Relaxed surfaces of Sc4MgIn3 (Pmma)

Miller indices refer to the conventional cell with roughly a = 10.3 Å, b = 6.7 Å, c = 5.2 Å. A slab's termination, or an adsorbate's site, needn't be the most stable one. Unless it was free, the lattice is the bulk crystal's, which may come from another functional.

A (010) slab (24 In, 8 Mg and 32 Sc atoms), relaxed in r2SCAN with the first 32 atoms held:
64
Lattice="10.3278 0 0 0 10.7099 0 0 0 26.2121" pbc="T T F"
In 7.746 0.674 10.684
In 0 2.677 10.684
In 5.164 2.677 10.684
In 2.582 4.681 10.684
In 7.746 6.029 10.684
In 0 8.032 10.684
In 5.164 8.032 10.684
In 2.582 10.036 10.684
Sc 0 0 12.294
Sc 5.164 0 12.294
Sc 2.582 2.02 12.287
Sc 7.746 3.335 12.287
Sc 0 5.355 12.294
Sc 5.164 5.355 12.294
Sc 2.582 7.375 12.287
Sc 7.746 8.69 12.287
In 7.746 0.702 13.918
Mg 0 2.677 13.918
Mg 5.164 2.677 13.918
In 2.582 4.653 13.918
In 7.746 6.057 13.918
Mg 0 8.032 13.918
Mg 5.164 8.032 13.918
In 2.582 10.008 13.918
Sc 0 0 15.543
Sc 5.164 0 15.543
Sc 2.582 2.02 15.549
Sc 7.746 3.335 15.549
Sc 0 5.355 15.543
Sc 5.164 5.355 15.543
Sc 2.582 7.375 15.549
Sc 7.746 8.69 15.549
Mg 0 2.677 7.295
Mg 5.164 2.677 7.295
Mg 0 8.032 7.295
Mg 5.164 8.032 7.295
In 7.746 0.543 7.509
In 2.582 4.812 7.509
In 7.746 5.898 7.509
In 2.582 10.167 7.509
Sc 0 0 9.015
Sc 5.164 0 9.015
Sc 2.582 2.085 9.031
Sc 7.746 3.27 9.031
Sc 0 5.355 9.015
Sc 5.164 5.355 9.015
Sc 2.582 7.44 9.031
Sc 7.746 8.625 9.031
In 7.746 0.64 17.221
In 0 2.677 17.171
In 5.164 2.677 17.171
In 2.582 4.715 17.221
In 7.746 5.995 17.221
In 0 8.032 17.171
In 5.164 8.032 17.171
In 2.582 10.07 17.221
Sc 0 0 18.645
Sc 5.164 0 18.645
Sc 2.582 2.024 18.618
Sc 7.746 3.33 18.618
Sc 0 5.355 18.645
Sc 5.164 5.355 18.645
Sc 2.582 7.379 18.618
Sc 7.746 8.685 18.618

A (221) slab (36 In, 12 Mg and 48 Sc atoms, net moment 1.2 μB), relaxed in r2SCAN:
96
Lattice="12.1862 0 0 3.4334 12.0313 0 0 0 27.7396" pbc="T T F"
In 3.935 0.066 7.402
Sc 6.516 9.157 7.443
Sc 4.726 3.059 7.497
In 5.708 6.147 7.499
Sc 1.019 0.714 7.736
Mg 7.877 3.659 7.663
Sc 2.592 6.571 7.729
Mg 3.43 9.671 7.718
In 9.488 9.661 7.741
Sc 6.937 0.628 7.788
Sc 8.742 6.719 7.752
In 1.807 3.65 7.89
In 10.07 1.255 8.004
Sc 11.011 4.289 8.009
In 11.778 7.277 7.954
Sc 12.539 10.299 8.055
In 3.931 4.858 9.877
Sc 4.742 7.893 9.926
In 5.686 10.855 9.865
Sc 3.125 1.839 10.006
In 13.882 8.43 10.144
In 6.148 2.407 10.184
Mg 12.23 2.409 10.174
Sc 7.001 5.392 10.222
Sc 13.066 5.445 10.239
Mg 7.819 8.44 10.188
Sc 8.723 11.446 10.243
Sc 14.807 11.416 10.182
In 8.336 -0.001 10.47
Sc 9.178 2.984 10.476
In 10.036 6.027 10.476
Sc 10.873 9.002 10.491
Sc 3.043 6.626 12.327
Sc 1.326 0.575 12.38
In 2.187 3.563 12.381
In 3.902 9.598 12.362
In 10.478 1.142 12.635
Sc 5.231 4.142 12.615
In 6.079 7.15 12.631
Sc 13.05 10.169 12.626
Mg 4.388 1.121 12.707
Sc 11.324 4.144 12.651
Mg 12.175 7.172 12.658
Sc 6.94 10.155 12.653
Sc 7.443 1.68 12.919
In 8.279 4.698 12.941
Sc 9.122 7.689 12.939
In 10.003 10.742 12.978
In 12.66 2.338 14.798
Sc 13.496 5.356 14.821
In 14.37 8.326 14.762
Sc 15.251 11.378 14.8
Mg 4.365 5.915 15.033
Sc 3.522 2.894 15.125
Sc 9.615 2.892 15.089
In 10.461 5.894 15.105
Sc 5.246 8.912 15.087
Sc 11.322 8.898 15.113
In 6.107 11.917 15.109
Mg 12.198 11.895 15.082
Sc 5.71 0.41 15.413
In 6.566 3.473 15.358
Sc 7.426 6.461 15.36
In 8.284 9.469 15.377
Sc 13.5 10.066 17.249
In 10.903 1.008 17.263
Sc 11.761 4.052 17.263
In 12.603 7.037 17.27
Sc 1.752 1.644 17.518
Sc 7.873 1.591 17.501
Sc 3.463 7.621 17.496
In 2.605 4.629 17.556
Mg 8.709 4.627 17.565
Sc 9.565 7.651 17.557
Mg 4.367 10.627 17.552
In 10.491 10.637 17.595
Sc 5.627 5.196 17.734
Sc 7.444 11.174 17.814
In 4.822 2.178 17.862
In 6.501 8.212 17.875
Sc 9.928 2.747 19.73
In 10.869 5.781 19.735
Sc 11.833 8.768 19.684
In 6.946 3.386 19.849
In 12.595 11.79 19.786
Sc 12.197 0.317 19.987
Sc 6.161 0.464 20.011
Sc 7.734 6.322 20.004
Sc 14.002 6.408 19.951
In 2.698 9.406 19.998
Mg 8.756 9.396 20.022
Mg 13.062 3.376 20.077
In 3.044 0.889 20.241
Sc 4.026 3.977 20.242
In 4.817 6.97 20.337
Sc 5.67 9.91 20.297

A (110) slab (24 In, 8 Mg and 32 Sc atoms), relaxed in r2SCAN with the first 32 atoms held:
64
Lattice="10.7099 0 0 0 12.1862 0 0 0 24.5117" pbc="T T F"
Mg 2.677 0 10.203
Mg 8.032 0 10.203
Sc 3.335 3.054 10.215
Sc 8.69 3.054 10.215
In 2.677 6.093 10.203
In 8.032 6.093 10.203
Sc 2.02 9.132 10.191
Sc 7.375 9.132 10.191
Sc 0 0.862 11.58
Sc 5.355 0.862 11.58
In 0.674 3.905 11.573
In 6.029 3.905 11.573
Sc 0 6.947 11.567
Sc 5.355 6.947 11.567
In 4.653 9.998 11.573
In 10.008 9.998 11.573
In 2.677 1.717 12.944
In 8.032 1.717 12.944
Sc 3.335 4.756 12.932
Sc 8.69 4.756 12.932
Mg 2.677 7.81 12.944
Mg 8.032 7.81 12.944
Sc 2.02 10.864 12.956
Sc 7.375 10.864 12.956
Sc 0 2.571 14.308
Sc 5.355 2.571 14.308
In 0.702 5.622 14.314
In 6.057 5.622 14.314
Sc 0 8.672 14.321
Sc 5.355 8.672 14.321
In 4.681 11.715 14.314
In 10.036 11.715 14.314
Mg 2.611 4.387 7.454
Mg 7.966 4.387 7.454
Sc 3.35 1.274 7.577
Sc 8.704 1.274 7.577
Sc 1.941 7.537 7.572
Sc 7.296 7.537 7.572
In 2.796 10.487 7.568
In 8.151 10.487 7.568
In 0.674 2.157 8.705
In 6.029 2.157 8.705
In 4.641 8.261 8.712
In 9.996 8.261 8.712
Sc 0.065 11.293 8.749
Sc 5.42 11.293 8.749
Sc 5.352 5.242 8.818
Sc 10.707 5.242 8.818
Sc 2.118 0.282 15.782
Sc 7.473 0.282 15.782
Mg 2.745 3.328 15.793
Mg 8.1 3.328 15.793
Sc 3.282 6.458 15.821
Sc 8.637 6.458 15.821
In 2.605 9.456 15.772
In 7.96 9.456 15.772
In 4.92 1.267 16.987
In 10.275 1.267 16.987
Sc 0.09 4.388 16.992
Sc 5.445 4.388 16.992
In 0.593 7.314 17.041
In 5.948 7.314 17.041
Sc 5.253 10.365 16.951
Sc 10.608 10.365 16.951
